Relaxed structures: NaTa0.75Sb0.25O3/Ba0.5Sr0.5TiO3 on Sr0.5Pb0.5TiO3(001)

Each layer is strained to the substrate's lattice, and an alloy is one ordered cell. In a superlattice, the layers' middles were held while the interfaces relaxed.

Bulk NaTa0.75Sb0.25O3, strained in its (001) plane, started from a⁻a⁻c⁻ tilts (NaTa0.75Sb0.25O3), relaxed in r2SCAN:
{"group": "P-1", "cell": {"a": 5.544, "b": 5.544, "c": 7.723, "alpha": 90.0, "beta": 90.04, "gamma": 90.0}, "sites": [["Na", "2i", 0.0199, 0.5054, 0.2498], ["Na", "2i", 0.4804, 0.0062, 0.7504], ["O", "2i", 0.0095, 0.9302, 0.7499], ["O", "2i", 0.2234, 0.2772, 0.9645], ["O", "2i", 0.2238, 0.2769, 0.5382], ["O", "2i", 0.2765, 0.7767, 0.4623], ["O", "2i", 0.2771, 0.7771, 0.0347], ["O", "2i", 0.4881, 0.4264, 0.2505], ["Sb", "1h", 0.5, 0.5, 0.5], ["Ta", "1a", 0, 0, 0], ["Ta", "1b", 0, 0, 0.5], ["Ta", "1e", 0.5, 0.5, 0]]}

A superlattice of the two layers (5 Ba, 13 Na, 72 O, 3 Sb, 6 Sr, 10 Ta and 11 Ti atoms), relaxed in r2SCAN:
120
Lattice="5.544 0 0 0 5.544 0 -0.0006 0.0155 46.9295" pbc="T T T"
O 4.218 1.389 0.176
O 4.229 4.12 0.17
Ba 2.766 0.001 2.011
O 2.66 2.769 1.97
Sr 5.535 2.777 2.041
O 0.078 5.53 2.03
Ti 0.006 0.012 3.943
O 4.167 1.405 3.945
O 4.164 4.12 3.949
O 1.361 1.402 4.015
Ti 2.761 2.783 4.014
O 1.361 4.12 4.018
O 2.791 2.768 5.955
Sr 5.54 2.775 5.97
Ba 2.772 5.545 5.963
O 5.526 5.54 5.97
O 1.365 1.407 7.937
O 4.179 1.407 7.94
Ti 2.772 2.772 7.939
O 1.365 4.137 7.937
O 4.179 4.137 7.94
Ti 0 5.544 7.939
Sr 0 2.773 9.923
O 2.77 2.772 9.923
O 0.002 5.544 9.923
Ba 2.772 5.544 9.923
O 1.365 1.407 11.909
O 4.179 1.407 11.906
Ti 2.772 2.772 11.908
O 1.365 4.137 11.91
O 4.179 4.137 11.907
Ti 0 5.544 11.908
Sr 0 2.771 13.893
O 2.774 2.772 13.893
Ba 2.772 5.544 13.893
O 5.542 5.544 13.893
O 1.357 1.415 15.86
O 4.173 1.418 15.896
Ti 2.773 2.764 15.872
O 1.359 4.146 15.852
O 4.173 4.144 15.888
Ti 0.012 5.533 15.873
Sr 0.004 2.797 17.832
Ba 2.777 0.016 17.873
O 2.706 2.777 17.858
O 0.044 5.518 17.854
O 4.217 1.401 19.743
Ti 5.541 0.088 19.828
Ti 2.79 2.85 19.827
O 4.186 4.103 19.778
O 1.384 1.357 19.912
O 1.392 4.106 19.927
Na 2.803 0.061 21.598
Sr 0.008 2.814 21.647
O 5.323 0.007 21.805
O 2.956 2.675 21.819
O 1.586 4.353 23.499
O 1.151 1.612 23.603
Ta 0.03 5.515 23.739
Ta 2.778 2.732 23.752
O 4.375 3.938 23.906
O 3.964 1.191 23.98
O 0.348 0.017 25.689
Na 5.54 2.651 25.701
O 2.416 2.882 25.703
Na 2.791 5.413 25.697
O 3.999 1.225 27.332
O 4.334 3.99 27.362
Sb 2.781 2.774 27.627
Ta 0.002 5.54 27.624
O 1.23 1.547 27.884
O 1.555 4.32 27.922
Na 2.747 0.119 29.559
O 3.177 2.697 29.553
Na 0.036 2.883 29.551
O 5.162 5.502 29.555
O 1.235 1.542 31.216
O 1.536 4.311 31.21
Ta 2.772 2.778 31.484
Ta 0 5.55 31.484
O 4.007 1.244 31.759
O 4.308 4.014 31.752
O 0.387 0.06 33.416
Na 5.509 2.671 33.412
O 2.364 2.845 33.419
Na 2.802 5.441 33.413
O 4.009 1.249 35.051
O 4.306 4.019 35.054
Sb 2.772 2.78 35.346
Ta 0 5.552 35.346
O 1.238 1.542 35.637
O 1.534 4.312 35.64
Na 2.742 0.12 37.278
O 3.18 2.715 37.272
Na 0.034 2.89 37.279
O 5.157 5.501 37.276
O 1.233 1.55 38.932
O 1.538 4.321 38.926
Ta 2.773 2.784 39.196
Ta 0.001 5.556 39.206
O 4.004 1.25 39.478
O 4.31 4.019 39.472
O 0.383 0.073 41.132
Na 5.507 2.672 41.134
O 2.358 2.859 41.124
Na 2.796 5.444 41.128
O 3.988 1.246 42.778
O 4.308 4.024 42.786
Sb 2.758 2.788 43.038
Ta 5.542 0.016 43.065
O 1.211 1.576 43.332
O 1.547 4.34 43.333
Na 2.731 0.095 45.007
O 3.123 2.736 44.961
O 5.236 5.531 45.004
Na 0 2.863 45.052
O 1.408 1.385 46.824
O 1.42 4.18 46.805
Ti 5.489 0.035 46.855
Ta 2.767 2.801 46.879
